Relaxed structures: Fm-3m Al(110) on P21/c Pt5Se4(001)

11 cells of Al(110) on 4 of Pt5Se4(001), with [3-3-2] along [010]; the film is strained by +0.1% and −0.6% in the plane and +0.4% along its normal. The learned potential PET-MAD placed the film on the substrate, for up to three pairs of terminations. DFT then relaxed up to 6 Å on each side of the interface, with the rest of the substrate held and the rest of the film rigid, and the same atoms of each slab alone.

The interface (Al99Pt60Se48), relaxed in r2SCAN+rVV10:
207
Lattice="9.2729 0 0 0 13.205 0 0 0 40.96" pbc="T T F"
Pt 0.763 4.37 6.655
Pt 5.399 4.37 6.655
Se 2.159 6.333 6.657
Se 6.795 6.333 6.657
Pt 0.763 10.973 6.655
Pt 5.399 10.973 6.655
Se 2.159 12.936 6.657
Se 6.795 12.936 6.657
Se 3.998 2.389 6.752
Se 8.634 2.389 6.752
Se 3.998 8.992 6.752
Se 8.634 8.992 6.752
Pt 0.773 1.091 8.302
Pt 5.41 1.091 8.302
Pt 3.806 5.492 8.337
Pt 8.442 5.492 8.337
Pt 0.773 7.694 8.302
Pt 5.41 7.694 8.302
Pt 3.806 12.094 8.337
Pt 8.442 12.094 8.337
Pt 2.365 3.248 8.374
Pt 7.001 3.248 8.374
Pt 2.365 9.85 8.374
Pt 7.001 9.85 8.374
Se 2.468 0.222 9.887
Se 7.104 0.222 9.887
Se 0.612 4.181 9.888
Se 5.248 4.181 9.888
Se 2.468 6.825 9.887
Se 7.104 6.825 9.887
Se 0.612 10.784 9.888
Se 5.248 10.784 9.888
Pt 3.884 2.177 10.213
Pt 8.521 2.177 10.213
Pt 3.884 8.779 10.213
Pt 8.521 8.779 10.213
Pt 1.563 5.485 11.899
Pt 6.199 5.485 11.899
Pt 1.563 12.088 11.899
Pt 6.199 12.088 11.899
Se 0.176 0.87 12.21
Se 4.813 0.87 12.21
Se 0.176 7.473 12.21
Se 4.813 7.473 12.21
Se 2.943 3.504 12.276
Se 7.58 3.504 12.276
Se 2.943 10.106 12.276
Se 7.58 10.106 12.276
Pt 1.541 2.211 13.817
Pt 6.177 2.211 13.817
Pt 0 4.396 13.794
Pt 4.636 4.396 13.794
Pt 3.096 6.58 13.772
Pt 7.732 6.58 13.772
Pt 1.541 8.814 13.817
Pt 6.177 8.814 13.817
Pt 0 10.998 13.794
Pt 4.636 10.998 13.794
Pt 3.096 13.183 13.772
Pt 7.732 13.183 13.772
Se 1.693 5.288 15.312
Se 6.33 5.288 15.312
Se 1.693 11.89 15.312
Se 6.33 11.89 15.312
Se 4.46 1.319 15.379
Se 9.097 1.319 15.379
Se 4.46 7.922 15.379
Se 9.097 7.922 15.379
Pt 3.074 3.307 15.689
Pt 7.71 3.307 15.689
Pt 3.074 9.909 15.689
Pt 7.71 9.909 15.689
Pt 5.373 0.021 17.338
Pt 0.796 0.009 17.354
Pt 0.722 6.626 17.381
Pt 5.412 6.633 17.391
Se 2.117 2.023 17.683
Se 6.804 1.968 17.667
Se 4.073 4.609 17.686
Se 2.087 8.629 17.662
Se 6.767 8.631 17.729
Se 4.012 11.227 17.72
Se 8.651 11.249 17.694
Se 8.612 4.642 17.799
Pt 3.846 1.143 19.193
Pt 8.527 1.11 19.221
Pt 5.487 3.35 19.217
Pt 2.375 5.482 19.165
Pt 3.811 7.742 19.204
Pt 2.33 12.129 19.247
Pt 6.958 12.14 19.166
Pt 0.821 3.359 19.293
Pt 8.474 7.746 19.272
Pt 0.727 10.011 19.285
Pt 5.413 9.975 19.315
Pt 6.926 5.583 19.354
Se 0.69 6.328 20.679
Se 5.32 13.1 20.711
Se 5.202 6.542 20.797
Se 2.425 9.124 20.828
Se 0.68 13.045 20.788
Se 2.539 2.514 20.893
Se 7.278 2.588 20.893
Se 7.108 9.123 20.98
Pt 3.977 4.465 21.132
Pt 3.893 11.11 21.223
Pt 8.455 11.146 21.196
Pt 8.083 4.887 22.019
Al 5.848 3.822 22.84
Al 1.721 1.17 22.898
Al 5.241 8.407 23.019
Al 4.256 13.072 23.034
Al 8.566 2.478 23.103
Al 0.916 5.988 23.127
Al 7.638 7.143 23.12
Al 6.966 12.018 23.053
Al 2.746 9.708 23.165
Al 0.224 10.76 23.302
Al 3.35 4.903 23.373
Al 6.404 1.25 24.361
Al 3.877 2.345 24.447
Al 8.965 0.055 24.544
Al 8.049 4.792 24.544
Al 3.061 7.313 24.523
Al 0.505 8.347 24.472
Al 4.835 10.822 24.463
Al 2.219 12.061 24.541
Al 1.363 3.562 24.565
Al 5.536 6.081 24.605
Al 7.285 9.595 24.584
Al 4.326 -0.001 25.912
Al 1.798 1.215 25.944
Al 8.502 2.429 25.929
Al 5.96 3.609 25.86
Al 0.936 5.986 25.949
Al 2.65 9.661 25.946
Al 6.871 12.049 25.925
Al 3.46 4.801 26.026
Al 7.69 7.188 25.956
Al 5.154 8.445 25.975
Al 0.109 10.83 26.004
Al 6.419 1.235 27.309
Al 0.52 8.408 27.341
Al 8.951 0.022 27.379
Al 3.897 2.409 27.354
Al 1.359 3.598 27.388
Al 8.095 4.806 27.387
Al 5.573 6.017 27.39
Al 3.035 7.23 27.374
Al 7.269 9.622 27.382
Al 4.745 10.836 27.364
Al 2.218 12.034 27.387
Al 4.311 0.017 28.789
Al 1.782 1.218 28.789
Al 8.526 2.418 28.789
Al 5.997 3.619 28.789
Al 3.468 4.819 28.789
Al 0.939 6.019 28.789
Al 7.683 7.22 28.789
Al 5.154 8.42 28.789
Al 2.625 9.621 28.789
Al 0.096 10.821 28.789
Al 6.84 12.022 28.789
Al 8.948 0.018 30.231
Al 6.419 1.219 30.231
Al 3.89 2.419 30.231
Al 1.361 3.62 30.231
Al 8.105 4.82 30.231
Al 5.576 6.021 30.231
Al 3.047 7.221 30.231
Al 0.518 8.422 30.231
Al 7.262 9.622 30.231
Al 4.733 10.823 30.231
Al 2.204 12.023 30.231
Al 4.311 0.019 31.604
Al 1.782 1.22 31.604
Al 8.526 2.42 31.604
Al 5.997 3.621 31.604
Al 3.468 4.821 31.604
Al 0.939 6.022 31.604
Al 7.683 7.222 31.604
Al 5.154 8.423 31.604
Al 2.625 9.623 31.604
Al 0.096 10.823 31.604
Al 6.84 12.024 31.604
Al 8.942 0.022 33.079
Al 6.413 1.223 33.079
Al 3.884 2.423 33.079
Al 1.355 3.624 33.079
Al 8.099 4.824 33.079
Al 5.57 6.025 33.079
Al 3.041 7.225 33.079
Al 0.512 8.425 33.079
Al 7.256 9.626 33.079
Al 4.727 10.826 33.079
Al 2.198 12.027 33.079
Al 4.305 0.021 34.404
Al 1.776 1.222 34.404
Al 8.52 2.422 34.404
Al 5.991 3.622 34.404
Al 3.462 4.823 34.404
Al 0.933 6.023 34.404
Al 7.677 7.224 34.404
Al 5.148 8.424 34.404
Al 2.619 9.625 34.404
Al 0.09 10.825 34.404
Al 6.834 12.026 34.404

The strained slab of Fm-3m Al(110) alone (Al99), relaxed in r2SCAN+rVV10:
99
Lattice="9.2729 0 0 0 13.205 0 0 0 25.6" pbc="T T F"
Al 4.312 0.029 7.144
Al 1.784 1.229 7.144
Al 8.527 2.43 7.144
Al 5.998 3.63 7.144
Al 3.469 4.831 7.144
Al 0.94 6.031 7.144
Al 7.684 7.232 7.144
Al 5.155 8.432 7.144
Al 2.626 9.633 7.144
Al 0.097 10.833 7.144
Al 6.841 12.034 7.144
Al 8.949 0.029 8.501
Al 6.42 1.23 8.501
Al 3.891 2.43 8.501
Al 1.362 3.631 8.501
Al 8.106 4.831 8.501
Al 5.577 6.031 8.501
Al 3.048 7.232 8.501
Al 0.519 8.432 8.501
Al 7.263 9.633 8.501
Al 4.734 10.833 8.501
Al 2.205 12.034 8.501
Al 4.312 0.029 9.945
Al 1.783 1.23 9.946
Al 8.527 2.43 9.945
Al 5.998 3.631 9.945
Al 3.469 4.831 9.945
Al 0.94 6.032 9.945
Al 7.684 7.232 9.945
Al 5.155 8.433 9.945
Al 2.626 9.633 9.945
Al 0.097 10.833 9.945
Al 6.841 12.034 9.945
Al 8.948 0.03 11.361
Al 6.419 1.23 11.361
Al 3.89 2.431 11.361
Al 1.361 3.631 11.361
Al 8.105 4.832 11.361
Al 5.576 6.032 11.361
Al 3.047 7.233 11.361
Al 0.518 8.433 11.361
Al 7.262 9.634 11.361
Al 4.733 10.834 11.361
Al 2.204 12.035 11.361
Al 4.311 0.031 12.791
Al 1.782 1.231 12.791
Al 8.525 2.432 12.791
Al 5.997 3.632 12.791
Al 3.467 4.833 12.791
Al 0.939 6.033 12.791
Al 7.683 7.234 12.791
Al 5.154 8.434 12.791
Al 2.624 9.634 12.791
Al 0.096 10.835 12.791
Al 6.84 12.035 12.791
Al 8.947 0.032 14.233
Al 6.418 1.233 14.233
Al 3.889 2.433 14.233
Al 1.36 3.634 14.233
Al 8.104 4.834 14.233
Al 5.575 6.034 14.233
Al 3.046 7.235 14.233
Al 0.517 8.435 14.233
Al 7.261 9.636 14.233
Al 4.732 10.836 14.233
Al 2.203 12.037 14.233
Al 4.31 0.033 15.606
Al 1.781 1.233 15.606
Al 8.525 2.434 15.606
Al 5.996 3.634 15.606
Al 3.467 4.835 15.606
Al 0.938 6.035 15.606
Al 7.682 7.236 15.606
Al 5.153 8.436 15.606
Al 2.624 9.637 15.606
Al 0.095 10.837 15.606
Al 6.839 12.037 15.606
Al 8.941 0.036 17.081
Al 6.412 1.236 17.081
Al 3.883 2.437 17.081
Al 1.354 3.637 17.081
Al 8.098 4.838 17.081
Al 5.569 6.038 17.081
Al 3.04 7.239 17.081
Al 0.511 8.439 17.081
Al 7.255 9.639 17.081
Al 4.726 10.84 17.081
Al 2.197 12.04 17.081
Al 4.304 0.035 18.406
Al 1.775 1.235 18.406
Al 8.519 2.436 18.406
Al 5.99 3.636 18.406
Al 3.461 4.837 18.406
Al 0.932 6.037 18.406
Al 7.676 7.237 18.406
Al 5.147 8.438 18.406
Al 2.618 9.638 18.406
Al 0.089 10.839 18.406
Al 6.833 12.039 18.406
